Relaxed point defects in Al2BiP (I-42d)

Each is one defect in a periodic cell, named by the atoms that it adds and removes. Nearby atoms may have rearranged, and its site needn't be the most stable one. Unless it was free, the lattice is the bulk crystal's, which may come from another functional.

One interstitial P atom (Al24Bi12P13, charge -1), loosely relaxed in r2SCAN+rVV10:
49
Lattice="2.9507 -8.8521 -5.8252 2.9507 8.8521 -5.8252 8.8521 -2.9507 5.8252" pbc="T T T"
Bi 5.884 -0.038 -11.597
Bi 5.83 -3.003 -8.759
P 8.872 0.001 -8.712
Al 4.562 0.88 -7.371
Al 4.351 -4.788 -7.254
Al 7.348 -1.217 -7.324
Bi 3.653 3.211 -6.584
P 5.928 -5.914 -5.845
Bi 8.781 -2.907 -5.802
P 5.957 -0.101 -5.78
Bi 8.827 2.967 -5.808
P 11.689 0.024 -5.692
Al 4.736 4.519 -4.483
Al 4.808 -7.445 -4.43
Al 12.914 -4.465 -4.396
Al 4.696 -1.533 -4.354
Al 7.07 1.485 -4.365
Al 7.122 -4.485 -4.328
Al 10.528 -1.473 -4.279
Bi 3.031 -5.967 -2.995
Bi 8.955 -6.028 -3.01
Bi 2.937 0.063 -3.014
P 5.837 3.001 -3.001
P 5.883 -3.007 -2.911
P 11.749 -3.025 -2.918
Bi 8.774 0.002 -2.847
P 11.697 2.963 -2.836
Al 10.27 -4.224 -1.455
Al 1.458 -1.7 -1.505
Al 4.428 1.788 -1.516
Al 7.215 4.272 -1.538
Al 7.387 -7.615 -1.442
Al 4.398 -4.139 -1.441
Al 7.307 -1.793 -1.434
Al 10.141 1.773 -1.31
Al 10.175 -10.083 -1.241
P 8.66 3.146 -0.097
Bi 11.758 -5.946 0.046
P 8.804 -3 -0.025
P 3.006 -2.8 -0.029
Bi 5.96 0.09 -0.024
P 10.394 0.619 0.825
Al 8.01 1.327 1.325
Al 4.211 -1.366 1.44
Al 7.633 -4.407 1.494
Al 9.834 -1.478 1.496
Al 9.974 -7.38 1.578
Bi 5.872 -2.901 2.919
P 8.666 -0.121 3.141

One interstitial P atom (Al24Bi12P13, charge -3), loosely relaxed in r2SCAN+rVV10:
49
Lattice="2.9507 -8.8521 -5.8252 2.9507 8.8521 -5.8252 8.8521 -2.9507 5.8252" pbc="T T T"
Bi 5.822 -0.189 -11.416
Bi 6.08 -2.826 -8.568
Al 4.397 -4.769 -7.502
Al 4.771 0.829 -7.522
Al 7.543 -1.041 -7.187
Bi 3.252 2.658 -6.332
P 5.92 -5.888 -5.932
Bi 2.964 -3.005 -5.832
Bi 8.872 -2.871 -5.757
P 6.021 -0.037 -5.729
P 11.757 0.01 -5.665
Al 4.499 4.383 -4.569
Al 4.797 -7.397 -4.484
Al 7.087 -4.445 -4.389
Al 12.798 -4.945 -4.34
Al 4.688 -1.472 -4.346
Al 7.128 1.51 -4.299
Al 10.649 -1.511 -4.193
P 5.766 3.01 -3.075
Bi 3.07 -5.949 -2.981
Bi 2.875 0.108 -3.026
P 5.997 -8.759 -2.908
Bi 8.946 -5.876 -2.944
P 11.876 -3.152 -2.949
P 5.879 -2.978 -2.903
Bi 8.862 0.016 -2.774
P 11.742 2.945 -2.776
Al 7.126 4.347 -1.696
Al 1.466 -1.658 -1.453
Al 4.441 1.771 -1.543
Al 7.481 -7.602 -1.427
Al 4.421 -4.15 -1.415
Al 10.335 -4.095 -1.37
Al 7.328 -1.773 -1.41
Al 10.238 1.794 -1.161
Al 10.258 -10.182 -1.148
P 8.464 3.136 -0.306
P 2.933 -2.911 -0.018
Bi 5.927 0.094 -0.002
Bi 5.965 -5.862 0.055
P 8.87 -2.86 0.063
P 10.248 1.315 1.228
Al 4.156 -1.402 1.408
Al 10.032 -1.098 1.355
Al 7.897 1.468 1.44
Al 10.026 -7.352 1.591
Al 7.706 -4.356 1.558
Bi 5.883 -2.842 2.908
P 8.611 -0.2 3.151

One interstitial P atom (Al24Bi12P13, charge +2, atomic moments summing to 0.6 μB), relaxed in r2SCAN+rVV10:
49
Lattice="2.9507 -8.8521 -5.8252 2.9507 8.8521 -5.8252 8.8521 -2.9507 5.8252" pbc="T T T"
P 8.78 -0.025 -8.8
Bi 5.842 2.967 -8.758
Bi 5.932 -3.082 -8.698
Al 4.3 -4.745 -7.299
Al 7.3 -1.206 -7.339
Al 4.484 1.183 -7.232
Bi 9.354 -2.525 -6.042
P 5.595 -6.094 -5.869
P 5.866 5.88 -5.868
P 5.945 -0.035 -5.812
Bi 2.987 2.883 -5.783
P 8.669 -4.967 -5.396
Al 4.485 -7.513 -4.375
Al 6.63 -4.581 -4.447
Al 4.703 -1.438 -4.352
Al 7.144 1.439 -4.393
Al 4.763 4.384 -4.388
Al 13.019 -4.531 -4.316
Al 10.904 -1.268 -4.235
Bi 9.057 -5.879 -2.889
P 5.914 -2.945 -2.936
P 11.906 -2.947 -2.905
Bi 8.894 -0.022 -2.907
P 5.932 2.892 -2.946
Bi 8.744 5.856 -2.889
Bi 3.013 0.025 -2.828
Al 10.287 -10.088 -1.471
Al 7.252 -7.635 -1.538
Al 4.388 -4.127 -1.503
Al 1.472 -1.76 -1.491
Al 7.409 -1.773 -1.457
Al 10.391 -3.993 -1.414
Al 10.437 1.694 -1.444
Al 7.43 3.874 -1.401
Al 4.462 1.864 -1.341
P 8.879 -8.717 -0.119
Bi 5.883 -5.856 -0.037
Bi 11.809 -5.844 -0.022
P 8.838 -2.944 0.033
Bi 5.886 -0.038 -0.007
P 8.961 2.811 0.037
Bi 11.678 5.781 -0.047
Al 10.048 -7.303 1.408
Al 4.079 -1.507 1.415
Al 7.733 1.322 1.429
Al 7.668 -4.455 1.455
Al 10.092 -1.54 1.501
P 8.851 -5.905 2.893
P 8.836 -0.115 2.91

One interstitial Bi atom (Al24Bi13P12, charge +1), loosely relaxed in r2SCAN+rVV10:
49
Lattice="2.9507 -8.8521 -5.8252 2.9507 8.8521 -5.8252 8.8521 -2.9507 5.8252" pbc="T T T"
Bi 5.858 2.834 -8.87
Bi 5.834 -2.887 -8.663
P 8.868 -0.004 -8.653
Al 4.417 -4.708 -7.233
Al 7.358 -1.143 -7.239
Al 4.354 1.216 -7.239
P 11.544 -0.02 -5.922
P 5.911 -5.872 -5.817
Bi 8.784 -2.929 -5.778
P 5.9 0.068 -5.83
Bi 2.957 3.05 -5.788
P 6.076 5.898 -5.425
Bi 14.098 -2.345 -5.235
Al 4.94 -7.61 -4.561
Al 4.817 -1.502 -4.45
Al 7.07 1.556 -4.351
Al 7.086 -4.43 -4.309
Al 10.513 -1.471 -4.302
Al 12.781 -4.463 -4.181
Al 4.686 4.455 -4.207
Bi 3.089 0.183 -3.152
Bi 8.837 -5.901 -2.855
P 5.926 -2.906 -2.908
Al 2.221 -2.633 -2.88
Bi 8.84 0.119 -2.876
P 11.644 -2.931 -2.766
P 5.915 2.975 -2.824
Bi 9 5.791 -2.718
Al 4.174 -3.833 -1.57
Al 10.187 -9.869 -1.508
Al 7.349 -1.658 -1.465
Al 7.2 -7.502 -1.402
Al 4.471 1.778 -1.385
Al 10.363 1.861 -1.433
Al 10.2 -4.107 -1.341
Al 7.337 4.172 -1.35
Bi 1.698 -0.882 -0.571
Bi 5.641 -5.722 -0.135
P 8.744 -2.879 0.025
P 8.83 2.964 0.045
Bi 11.73 -5.92 0.054
Bi 5.866 -0.017 0.09
Al 7.535 -4.436 1.332
Al 9.819 -7.583 1.383
Al 9.955 -1.385 1.405
Al 7.641 1.492 1.477
Al 4.321 -1.502 1.771
P 8.743 -5.944 2.696
P 8.84 0.039 2.944

One interstitial Bi atom (Al24Bi13P12, charge +3), loosely relaxed in r2SCAN+rVV10:
49
Lattice="2.9507 -8.8521 -5.8252 2.9507 8.8521 -5.8252 8.8521 -2.9507 5.8252" pbc="T T T"
Bi 5.894 2.786 -8.688
Bi 5.816 -2.823 -8.551
Al 8.881 -2.442 -8.516
Al 4.337 -4.75 -7.154
Al 4.184 1.354 -7.094
Bi 7.102 -0.508 -6.983
P 5.831 -5.932 -5.776
Bi 14.648 -2.972 -5.808
Bi 8.752 2.798 -5.815
Bi 8.706 -2.796 -5.632
P 5.277 0.289 -5.269
Al 4.713 -7.515 -4.406
Al 6.931 -4.459 -4.314
Al 10.663 -1.352 -4.325
Al 4.687 4.492 -4.339
Al 12.918 -4.275 -4.245
Al 4.469 -1.539 -4.08
Al 6.935 1.559 -4.145
P 6.258 -8.932 -3.245
Bi 8.814 -5.817 -2.914
Bi 8.854 0.053 -2.907
P 11.78 2.883 -2.896
P 5.845 -2.985 -2.827
P 11.698 -2.868 -2.782
P 5.819 3.121 -2.758
Bi 2.76 0.029 -2.712
Al 10.321 -10.007 -1.463
Al 7.408 -7.677 -1.524
Al 7.47 -1.833 -1.526
Al 4.388 -4.254 -1.437
Al 10.257 -4.126 -1.367
Al 1.347 -1.814 -1.375
Al 4.343 1.805 -1.43
Al 10.188 1.907 -1.417
Al 7.324 4.264 -1.33
Bi 6.153 0.151 -0.275
P 8.855 -8.843 -0.04
P 2.956 -2.97 -0.034
Bi 11.745 -5.898 0.077
P 8.784 -2.971 0.084
Bi 11.602 0.216 0.127
P 8.79 3.11 0.105
Al 4.458 -1.41 0.995
Al 7.639 -4.587 1.416
Al 10.034 -7.465 1.499
Al 9.971 -1.473 1.53
Al 7.633 1.559 1.498
Bi 5.907 -2.957 2.865
P 8.818 0.062 2.924

One interstitial Bi atom (Al24Bi13P12, charge -1), loosely relaxed in r2SCAN+rVV10:
49
Lattice="2.9507 -8.8521 -5.8252 2.9507 8.8521 -5.8252 8.8521 -2.9507 5.8252" pbc="T T T"
Bi 5.855 -2.975 -8.576
P 8.9 0.007 -8.633
Al 4.397 1.203 -7.288
Al 4.344 -4.736 -7.177
Al 7.414 -1.181 -7.235
P 5.949 0.063 -5.869
P 11.548 0.118 -5.883
P 5.869 -5.964 -5.825
Bi 8.82 -2.966 -5.753
Bi 3.051 3.085 -5.842
Bi 4.26 7.421 -5.654
Bi 13.993 -2.094 -5.434
P 6.33 5.691 -5.266
Al 4.896 -7.786 -4.648
Al 4.765 -1.39 -4.455
Al 7.126 1.549 -4.389
Al 7.014 -4.45 -4.334
Al 13.038 -4.411 -4.318
Al 10.627 -1.494 -4.337
Al 4.779 4.399 -4.128
Bi 2.943 -6.053 -3.11
Bi 2.956 0.113 -3.107
P 5.857 -2.885 -2.958
Bi 8.822 -5.887 -2.899
Bi 8.874 0.053 -2.921
P 11.741 -2.989 -2.828
P 5.929 2.851 -2.772
Bi 9.073 5.82 -2.667
Al 1.893 -2.267 -2.315
Al 10.068 -9.616 -1.667
Al 3.989 -3.746 -1.671
Al 7.334 -1.698 -1.511
Al 10.376 1.834 -1.491
Al 7.19 -7.463 -1.386
Al 10.278 -4.148 -1.4
Al 4.401 1.674 -1.399
Al 7.358 4.154 -1.378
Bi 5.59 -5.65 -0.226
P 8.798 -2.877 -0.054
P 8.91 3.002 -0.005
Bi 11.746 -5.904 0.1
Bi 5.881 -0.042 0.078
Al 7.518 -4.386 1.255
Al 10.017 -1.351 1.327
Al 9.916 -7.456 1.419
Al 7.656 1.572 1.394
Al 4.362 -1.493 1.801
P 8.667 -5.907 2.642
P 8.852 0.115 2.822

One interstitial Bi atom (Al24Bi13P12, charge -3), relaxed in r2SCAN+rVV10:
49
Lattice="2.9507 -8.8521 -5.8252 2.9507 8.8521 -5.8252 8.8521 -2.9507 5.8252" pbc="T T T"
Bi 5.77 -0.258 -11.287
Bi 6.026 -2.832 -8.662
Al 4.873 0.713 -7.7
Al 4.394 -4.685 -7.323
Al 7.385 -1.011 -7.206
Bi 3.909 3.131 -7.011
P 5.947 -5.86 -5.889
Bi 8.797 -2.878 -5.823
Bi 8.805 2.972 -5.779
P 5.914 0.001 -5.696
P 11.755 0.018 -5.635
Al 4.962 -7.618 -4.632
Al 4.657 4.45 -4.62
Al 4.645 -1.492 -4.359
Al 7.056 -4.387 -4.348
Al 10.579 -1.529 -4.272
Al 7.062 1.513 -4.299
Al 12.456 -5.121 -3.962
Bi 3.329 -5.982 -3.237
P 5.772 3.045 -3.068
P 5.994 -8.816 -2.851
Bi 8.8 -5.84 -2.885
P 11.75 -3.086 -2.903
P 5.889 -2.892 -2.89
Bi 8.835 0.007 -2.861
Bi 2.929 0.05 -2.914
Al 7.191 4.339 -1.67
Al 4.411 -4.126 -1.482
Al 4.463 1.846 -1.514
Al 10.143 1.955 -1.476
Al 7.427 -7.615 -1.365
Al 10.289 -4.135 -1.355
Al 7.287 -1.66 -1.375
Al 1.425 -1.632 -1.382
Al 10.31 -10.161 -1.075
P 8.555 3.135 -0.286
P 8.737 -2.953 0.014
P 3.003 -2.824 -0.026
Bi 11.704 -5.988 0.096
Bi 6.008 0.246 0.097
Bi 10.751 0.691 0.922
Al 4.208 -1.321 1.408
Al 7.564 -4.354 1.516
Al 9.719 -1.615 1.699
Al 7.943 1.674 1.695
Al 9.975 -7.466 1.789
Bi 5.887 -2.767 2.937
P 8.793 -5.769 2.955
P 8.642 -0.123 3.224

One interstitial Bi atom (Al24Bi13P12, charge +2, atomic moments summing to 0.5 μB), loosely relaxed in r2SCAN+rVV10:
49
Lattice="2.9507 -8.8521 -5.8252 2.9507 8.8521 -5.8252 8.8521 -2.9507 5.8252" pbc="T T T"
Bi 5.901 2.777 -8.695
Bi 5.765 -2.823 -8.606
Al 8.855 -2.417 -8.525
Al 4.342 -4.718 -7.167
Bi 7.032 -0.467 -7.067
Al 4.177 1.35 -7.081
P 5.841 -5.912 -5.788
Bi 14.654 -2.982 -5.784
Bi 8.762 2.793 -5.814
Bi 8.695 -2.787 -5.667
P 5.276 0.267 -5.268
Al 4.735 -7.509 -4.422
Al 6.947 -4.438 -4.325
Al 10.632 -1.35 -4.34
Al 4.739 4.552 -4.284
Al 12.875 -4.266 -4.246
Al 6.929 1.541 -4.152
Al 4.449 -1.539 -4.063
P 6.284 -8.918 -3.267
Bi 8.818 -5.813 -2.912
Bi 8.848 0.056 -2.904
P 11.767 2.871 -2.883
P 5.847 -2.983 -2.826
P 11.672 -2.847 -2.784
P 5.825 3.093 -2.769
Bi 2.746 0.029 -2.698
Al 10.33 -10.037 -1.471
Al 7.412 -7.685 -1.531
Al 7.472 -1.826 -1.518
Al 4.391 -4.26 -1.444
Al 10.261 -4.124 -1.36
Al 1.345 -1.828 -1.362
Al 4.355 1.799 -1.43
Al 10.196 1.885 -1.389
Al 7.308 4.263 -1.334
Bi 6.146 0.144 -0.25
P 8.861 -8.858 -0.051
P 2.977 -2.967 -0.05
Bi 11.726 -5.916 0.098
P 8.794 -2.966 0.09
P 8.784 3.101 0.101
Bi 11.655 0.239 0.165
Al 4.495 -1.453 1.023
Al 7.648 -4.582 1.431
Al 10.014 -7.476 1.51
Al 9.987 -1.454 1.522
Al 7.642 1.554 1.505
Bi 5.934 -2.987 2.869
P 8.82 0.058 2.935

One interstitial Al atom (Al25Bi12P12, charge +3), loosely relaxed in r2SCAN+rVV10:
49
Lattice="2.9507 -8.8521 -5.8252 2.9507 8.8521 -5.8252 8.8521 -2.9507 5.8252" pbc="T T T"
Bi 5.991 -2.92 -8.612
Al 4.573 1.054 -7.413
Al 4.396 -4.729 -7.17
Al 7.553 -1.075 -7.117
Bi 3.047 2.934 -5.955
P 5.894 -5.932 -5.806
Bi 8.871 -3.012 -5.764
P 5.912 -0.013 -5.795
Bi 8.846 2.954 -5.818
Al 13.027 -4.358 -4.379
Al 4.71 -1.49 -4.357
Al 10.631 -1.46 -4.376
Al 7.095 1.503 -4.36
Al 4.76 4.434 -4.367
Al 4.693 -7.368 -4.331
Al 7.032 -4.435 -4.346
P 5.905 -8.848 -2.918
Bi 2.945 -5.857 -2.904
Bi 8.791 -5.863 -2.863
P 5.878 -2.952 -2.908
P 11.792 -2.961 -2.919
Bi 2.967 0.016 -2.926
Bi 8.83 -0.023 -2.938
P 5.889 2.938 -2.899
Al 10.322 1.767 -1.588
Al 10.343 -4.154 -1.456
Al 1.495 -1.761 -1.485
Al 7.382 -1.788 -1.48
Al 7.368 4.172 -1.511
Al 10.291 -10.065 -1.417
Al 7.357 -7.662 -1.437
Al 4.436 -4.13 -1.424
Al 4.411 1.762 -1.446
Bi 5.847 -0.071 -0.061
P 8.844 -8.846 -0.01
Bi 11.783 -5.894 0.023
P 8.855 -2.965 -0.044
P 2.939 -2.942 -0.006
Bi 0.05 0.008 -0.027
P 8.885 2.901 0.048
Al 7.682 -4.431 1.419
Al 10.05 -1.548 1.418
Al 7.42 1.468 1.445
Al 10.017 -7.382 1.451
Al 4.117 -1.498 1.475
Al 10.28 1.465 1.461
P 8.862 0.018 2.844
P 8.869 -5.873 2.882
Bi 5.938 -2.953 2.88

Al in place of one P atom (Al25Bi12P11, charge -2), relaxed in r2SCAN+rVV10:
48
Lattice="2.9507 -8.8521 -5.8252 2.9507 8.8521 -5.8252 8.8521 -2.9507 5.8252" pbc="T T T"
Bi 5.896 -2.922 -8.748
Bi 5.855 2.938 -8.743
Al 7.47 -1.12 -7.393
Al 4.293 1.131 -7.359
Al 4.412 -4.663 -7.266
Bi 8.802 -2.951 -5.883
Al 5.895 -0.001 -5.883
P 11.778 -0.019 -5.86
P 5.877 -5.896 -5.823
Bi 14.737 -2.965 -5.811
Bi 2.932 -2.931 -5.777
P 5.916 5.875 -5.823
Bi 8.877 2.898 -5.728
Al 4.697 -7.367 -4.365
Al 7.088 -4.429 -4.366
Al 12.953 -4.422 -4.353
Al 10.502 -1.448 -4.443
Al 4.686 4.429 -4.357
Al 4.808 -1.551 -4.3
Al 6.984 1.519 -4.276
P 6.008 -8.855 -3.042
P 11.678 -2.921 -3.036
Bi 8.859 -5.895 -2.9
Bi 2.967 -0.029 -2.904
Bi 8.85 0.046 -2.905
P 11.812 2.943 -2.898
P 5.91 -3.055 -2.813
P 5.883 3.04 -2.824
Al 10.333 -10.051 -1.465
Al 7.358 -7.659 -1.471
Al 10.362 -4.121 -1.463
Al 7.438 -1.787 -1.48
Al 4.405 1.777 -1.454
Al 4.434 -4.248 -1.398
Al 1.485 -1.759 -1.437
Al 10.328 1.771 -1.428
Al 7.384 4.172 -1.393
Bi 5.96 0.005 -0.066
P 8.906 -2.932 0.01
Bi 11.812 0.027 -0.033
P 8.847 2.948 0.011
Al 10.016 -7.383 1.422
Al 7.724 -4.431 1.435
Al 4.227 -1.49 1.38
Al 10.095 -1.45 1.466
Al 7.665 1.472 1.468
Bi 5.929 -2.974 2.899
P 8.865 0.003 2.919

Al in place of one Bi atom (Al65Bi31P32, charge -2), relaxed in r2SCAN+rVV10:
128
Lattice="0 -11.8027 -11.6503 -11.8027 0 -11.6503 11.8027 0 -11.6503" pbc="T T T"
Al -1.461 -10.616 -30.63
P 0 -11.802 -29.136
P 0.002 -5.918 -29.129
Al -4.715 -10.314 -27.678
Al 1.189 -10.32 -27.687
Al -1.198 -7.387 -27.678
Bi 2.955 -11.795 -26.221
P 0.001 -8.853 -26.212
Bi -2.947 -5.901 -26.213
Al -7.408 -10.034 -24.776
Al -1.487 -10.04 -24.764
Al -4.428 -7.657 -24.76
Al 1.477 -7.653 -24.757
Al -1.488 -4.107 -24.764
Al 4.43 -10.038 -24.75
Bi -5.917 -11.798 -23.306
Bi 0 -11.8 -23.305
Bi 5.917 -11.801 -23.305
P -8.846 -8.854 -23.29
P -2.955 -8.851 -23.297
P 2.949 -8.847 -23.293
Bi -5.901 -5.897 -23.292
Bi -0.001 -5.884 -23.306
P 2.935 -2.946 -23.302
Al -10.087 -10.496 -22.009
Al -1.71 -1.302 -22.009
Al -7.674 -7.379 -21.853
Al -1.762 -7.358 -21.855
Al -4.128 -4.414 -21.854
Al -4.147 -10.338 -21.848
Al 1.761 -10.328 -21.841
Al 7.706 -10.335 -21.846
Al 4.144 -7.359 -21.845
Al 1.762 -4.404 -21.829
Bi -11.753 -8.908 -20.466
Bi -0.048 -2.893 -20.468
P -8.837 -11.779 -20.376
P -2.948 -11.799 -20.378
P 2.948 -11.799 -20.377
Bi 5.907 -8.858 -20.409
Bi -5.901 -8.849 -20.388
Bi -0.005 -8.845 -20.391
P -8.856 -5.905 -20.383
P -2.947 -5.89 -20.385
P 2.95 -5.897 -20.381
P 8.857 -5.904 -20.381
P -2.963 -0.023 -20.376
Al -10.365 -7.118 -18.968
Al -1.437 -4.68 -18.969
Al 1.461 -1.184 -18.981
Al -7.359 -10.632 -18.924
Al -1.465 -10.611 -18.918
Al 4.433 -10.601 -18.93
Al -4.425 -7.085 -18.934
Al 1.472 -7.082 -18.927
Al 7.369 -7.095 -18.936
Al -7.378 -4.71 -18.932
Al 4.437 -4.705 -18.936
Al -4.443 -1.166 -18.922
P 0.001 -11.799 -17.451
P 5.882 -11.799 -17.455
Bi 2.942 -8.854 -17.47
Bi 8.861 -8.865 -17.498
Bi -8.849 -8.848 -17.492
Bi -2.949 -8.846 -17.468
P -5.902 -5.899 -17.467
P 0 -5.879 -17.481
P 5.904 -5.899 -17.473
Bi -2.954 -2.951 -17.492
Bi -8.854 -2.95 -17.465
Bi 2.944 -2.934 -17.5
Al -4.68 -10.348 -15.988
Al 1.194 -10.322 -15.978
Al -7.089 -7.389 -16.017
Al -1.166 -7.373 -16.026
Al 4.709 -7.377 -16.024
Al -10.634 -4.424 -16.023
Al -4.713 -4.411 -16.015
Al 1.198 -4.409 -16.028
Al 7.096 -4.418 -16.023
Al -1.19 -1.478 -16.037
Al 4.715 -1.483 -16.03
Al -7.122 -1.449 -15.984
P -5.89 -8.854 -14.557
P -0.01 -8.833 -14.563
P 5.9 -8.848 -14.564
Bi -8.851 -5.897 -14.569
Bi -2.951 -5.904 -14.569
Bi 2.948 -5.894 -14.563
P -11.79 -2.962 -14.561
P -5.912 -2.946 -14.555
P -0.001 -2.944 -14.562
P 5.904 -2.946 -14.564
Bi -2.957 -0.004 -14.57
Bi -2.898 -11.756 -14.497
Bi -8.905 -0.041 -14.494
Al -4.4 -7.679 -13.093
Al 1.491 -7.688 -13.113
Al -7.399 -4.123 -13.092
Al -1.477 -4.145 -13.107
Al 4.429 -4.136 -13.11
Al -4.43 -1.761 -13.098
Al 1.486 -1.758 -13.113
Al 7.409 -1.76 -13.127
Al -1.307 -10.105 -12.955
Al -10.492 -1.693 -12.949
P -2.932 -8.856 -11.653
Bi -5.9 -5.901 -11.67
Bi 0.002 -5.913 -11.654
Al 0.002 -11.798 -11.648
P -2.949 -2.952 -11.642
P 2.954 -2.945 -11.646
P 8.847 -2.941 -11.641
Al -1.758 -7.398 -10.179
Al -4.141 -4.443 -10.196
Al 1.762 -4.439 -10.204
Al -7.7 -1.466 -10.195
Al -1.761 -1.469 -10.189
Al 4.147 -1.459 -10.196
Bi -5.903 -2.943 -8.758
Bi 0.005 -2.953 -8.739
Bi 5.9 -2.948 -8.737
Al -1.469 -4.717 -7.276
Al -4.431 -1.197 -7.28
Al 1.466 -1.186 -7.267
Bi -2.938 -2.943 -5.82
P -5.882 0.001 -5.808
Al -1.19 -1.474 -4.327
